Relaxed structures: Pnma La2TiO5(100) on P-4m2 Ga2AsP(100) [zincblende (110)]

1 cell of La2TiO5(100) on 2 of Ga2AsP(100), with [010] along [010]; the film is strained by −0.2% and −2.2% in the plane and +1.2% along its normal. The learned potential PET-MAD placed the film on the substrate, for up to three pairs of terminations. DFT then relaxed up to 6 Å on each side of the interface, with the rest of the substrate held and the rest of the film rigid, and the same atoms of each slab alone.

The interface (12 As, 24 Ga, 16 La, 40 O, 12 P and 8 Ti atoms), relaxed in r2SCAN+rVV10:
112
Lattice="3.9122 0 0 0 11.1223 0 0 0 57.6" pbc="T T F"
As 0 0.17 6.511
As 0 5.731 6.511
Ga 1.956 4.547 7.247
Ga 1.956 10.108 7.247
Ga 0.007 1.435 8.633
Ga 0.007 6.996 8.633
P 1.962 2.784 8.781
P 1.962 8.345 8.781
As 0.004 0.038 10.673
Ga 1.96 4.15 10.731
As 0.004 5.599 10.673
Ga 1.96 9.711 10.731
Ga 0 1.439 12.658
P 1.956 2.781 12.658
Ga 0 7 12.658
P 1.956 8.342 12.658
As 0 0 14.614
Ga 1.956 4.122 14.614
As 0 5.561 14.614
Ga 1.956 9.683 14.614
Ga 0 1.439 16.57
P 1.956 2.781 16.57
Ga 0 7 16.57
P 1.956 8.342 16.57
As 0 0 18.527
Ga 1.956 4.122 18.527
As 0 5.561 18.527
Ga 1.956 9.683 18.527
Ga 0 1.439 20.483
P 1.956 2.781 20.483
Ga 0 7 20.483
P 1.956 8.342 20.483
As 0 0 22.439
Ga 1.956 4.122 22.439
As 0 5.561 22.439
Ga 1.956 9.683 22.439
Ga 3.909 1.431 24.39
P 1.953 2.788 24.404
Ga 3.91 7.02 24.388
P 1.954 8.344 24.396
Ga 1.954 4.189 26.334
As 3.909 5.608 26.35
As 3.906 11.033 26.314
Ga 1.95 9.586 26.424
Ga 0.001 1.607 27.992
P 1.955 2.939 28.275
Ga 3.901 6.94 28.371
P 1.945 8.349 28.483
O 0.009 0.87 29.719
O 3.897 5.846 29.944
La 3.891 9.948 30.51
La 3.891 2.859 30.909
Ti 3.895 6.267 31.657
O 1.935 10.231 31.819
O 3.891 8.087 32.087
O 1.936 2.547 32.216
O 1.935 6.302 32.202
O 3.891 0.787 32.501
O 3.891 4.626 32.599
Ti 1.927 0.71 32.807
La 1.935 8.399 33.553
La 1.935 4.488 33.954
O 1.933 0.243 34.54
O 3.89 8.848 34.954
O 1.933 6.534 35.119
O 3.89 3.962 35.429
La 3.891 10.91 36.075
La 3.889 7.021 36.512
Ti 3.891 3.57 37.175
O 1.933 10.727 37.429
O 3.891 1.764 37.598
O 1.936 3.53 37.657
O 3.891 9.089 37.937
O 1.934 7.323 38
O 3.89 5.165 38.167
Ti 1.934 9.131 38.419
La 1.934 1.46 39.084
La 1.934 5.351 39.522
O 1.935 9.53 40.163
O 3.89 0.985 40.489
O 1.935 3.291 40.669
O 3.891 5.87 40.996
La 3.889 10.047 41.636
La 3.892 2.813 42.076
Ti 3.89 6.263 42.742
O 1.935 10.23 42.988
O 1.933 6.304 43.227
O 3.89 8.071 43.157
O 3.889 0.745 43.497
O 1.934 2.51 43.565
O 3.89 4.668 43.733
Ti 1.935 0.702 43.982
La 1.934 8.376 44.647
La 1.934 4.483 45.086
O 1.933 0.305 45.727
O 3.89 8.85 46.055
O 1.938 6.532 46.299
O 3.862 3.611 46.476
La 3.902 10.942 47.175
La 3.9 7.153 47.755
Ti 3.838 3.426 48.236
O 1.949 10.818 48.468
O 1.876 3.45 48.616
O 3.883 1.65 48.844
O 3.909 9.183 49.03
O 3.87 5.145 49.077
O 1.955 7.335 49.408
Ti 1.962 9.316 49.609
La 1.971 1.419 50.242
La 1.954 5.047 50.398
O 1.985 10.285 51.048
O 3.179 3.312 51.087

The strained slab of Pnma La2TiO5(100) alone (16 La, 40 O and 8 Ti atoms), relaxed in r2SCAN+rVV10:
64
Lattice="3.9122 0 0 0 11.1223 0 0 0 34.56" pbc="T T F"
O 0.021 5.117 6.792
O 1.367 0.96 6.852
La 3.902 10.337 7.467
La 0.007 2.837 7.632
Ti 0.007 6.075 8.24
O 3.905 8.06 8.423
O 1.945 6.203 8.82
O 1.913 10.233 8.795
O 1.922 2.64 9.02
O 3.825 0.831 9.229
O 3.896 4.573 9.366
Ti 1.884 0.846 9.598
La 1.94 8.24 10.105
La 1.936 4.455 10.696
O 1.897 0.643 11.358
O 3.89 8.865 11.527
O 1.928 6.537 11.82
O 3.882 3.973 12.108
La 3.883 10.922 12.754
La 3.881 7.033 13.191
Ti 3.883 3.582 13.854
O 1.926 10.739 14.108
O 3.884 1.776 14.277
O 1.928 3.541 14.336
O 3.884 9.101 14.616
O 1.927 7.335 14.678
O 3.883 5.176 14.846
Ti 1.927 9.143 15.098
La 1.927 1.471 15.762
La 1.927 5.363 16.201
O 1.927 9.542 16.842
O 3.883 0.997 17.168
O 1.928 3.303 17.348
O 3.883 5.882 17.675
La 3.882 10.059 18.315
La 3.884 2.825 18.755
Ti 3.882 6.274 19.421
O 1.927 10.242 19.667
O 3.882 8.082 19.836
O 1.925 6.316 19.906
O 3.882 0.756 20.176
O 1.926 2.522 20.244
O 3.883 4.68 20.412
Ti 1.927 0.714 20.661
La 1.927 8.387 21.326
La 1.926 4.495 21.765
O 1.926 0.316 22.406
O 3.883 8.862 22.734
O 1.931 6.544 22.978
O 3.854 3.623 23.155
La 3.894 10.954 23.854
La 3.893 7.165 24.434
Ti 3.83 3.438 24.915
O 1.941 10.83 25.146
O 1.868 3.462 25.295
O 3.876 1.662 25.523
O 3.902 9.195 25.709
O 3.862 5.157 25.756
O 1.948 7.347 26.087
Ti 1.955 9.328 26.288
La 1.964 1.431 26.921
La 1.946 5.059 27.077
O 1.977 10.297 27.727
O 3.172 3.323 27.766

The interface (12 As, 24 Ga, 16 La, 40 O, 12 P and 8 Ti atoms), relaxed in r2SCAN+rVV10:
112
Lattice="3.9122 0 0 0 11.1223 0 0 0 57.6" pbc="T T F"
P 1.956 2.947 6.557
P 1.956 8.508 6.557
Ga 3.911 1.808 7.099
Ga 3.911 7.369 7.099
Ga 1.962 4.116 8.625
Ga 1.962 9.678 8.625
As 0.005 5.553 8.669
As 0.005 11.114 8.669
Ga 0.002 1.444 10.64
P 1.958 2.796 10.626
Ga 0.002 7.005 10.64
P 1.958 8.357 10.626
As 0 0 12.587
Ga 1.956 4.122 12.587
As 0 5.561 12.587
Ga 1.956 9.683 12.587
Ga 0 1.439 14.543
P 1.956 2.781 14.543
Ga 0 7 14.543
P 1.956 8.342 14.543
As 0 0 16.499
Ga 1.956 4.122 16.499
As 0 5.561 16.499
Ga 1.956 9.683 16.499
Ga 0 1.439 18.455
P 1.956 2.781 18.455
Ga 0 7 18.455
P 1.956 8.342 18.455
As 0 0 20.411
Ga 1.956 4.122 20.411
As 0 5.561 20.411
Ga 1.956 9.683 20.411
Ga 0 1.439 22.367
P 1.956 2.781 22.367
Ga 0 7 22.367
P 1.956 8.342 22.367
As 0 0.013 24.348
Ga 1.956 4.152 24.305
As 0 5.574 24.339
Ga 1.956 9.685 24.302
P 1.956 8.276 26.22
Ga 0 1.502 26.291
P 1.956 2.821 26.255
Ga 0 6.925 26.37
Ga 1.956 9.878 27.891
Ga 1.956 4.079 28.245
As 0 0.185 28.278
As 0 5.566 28.439
O 1.956 9.087 29.602
O 1.954 3.01 29.839
La 1.958 7.091 30.516
La 1.958 11.05 30.87
Ti 1.951 3.37 31.565
O 0.002 7.332 31.828
O 1.958 5.175 32.042
O 0.002 3.396 32.127
O 0.002 10.766 32.191
O 1.958 9.007 32.434
O 1.958 1.726 32.52
Ti 0.001 8.945 32.787
La 0.001 5.467 33.497
La 0.002 1.591 33.888
O 0.002 8.536 34.526
O 1.957 5.952 34.903
O 0.001 3.628 35.071
O 1.958 1.065 35.381
La 1.959 8.013 36.027
La 1.957 4.124 36.464
Ti 1.959 0.673 37.128
O 0.001 7.83 37.382
O 0.004 0.632 37.61
O 1.959 9.989 37.551
O 1.959 6.192 37.889
O 0.002 4.426 37.952
O 1.958 2.268 38.119
Ti 0.002 6.234 38.372
La 0.002 9.685 39.036
La 0.002 2.454 39.475
O 0.003 6.633 40.115
O 1.958 9.21 40.441
O 0.003 0.394 40.621
O 1.959 2.973 40.949
La 1.958 7.15 41.589
La 1.96 11.038 42.028
Ti 1.958 3.365 42.694
O 0.003 7.333 42.941
O 1.958 5.173 43.11
O 0.001 3.407 43.18
O 1.958 8.97 43.449
O 0.002 10.735 43.517
O 1.958 1.771 43.685
Ti 0.002 8.927 43.935
La 0.002 5.479 44.599
La 0.002 1.586 45.038
O 0.002 8.53 45.68
O 1.959 5.953 46.007
O 0.006 3.635 46.252
O 1.93 0.714 46.429
La 1.97 8.045 47.127
La 1.968 4.256 47.707
Ti 1.906 0.529 48.188
O 0.017 7.921 48.42
O 3.856 0.553 48.568
O 1.951 9.875 48.796
O 1.938 2.248 49.029
O 1.977 6.286 48.982
O 0.023 4.438 49.361
Ti 0.03 6.419 49.562
La 0.039 9.644 50.194
La 0.022 2.15 50.351
O 1.247 0.414 51.039
O 0.053 7.388 51
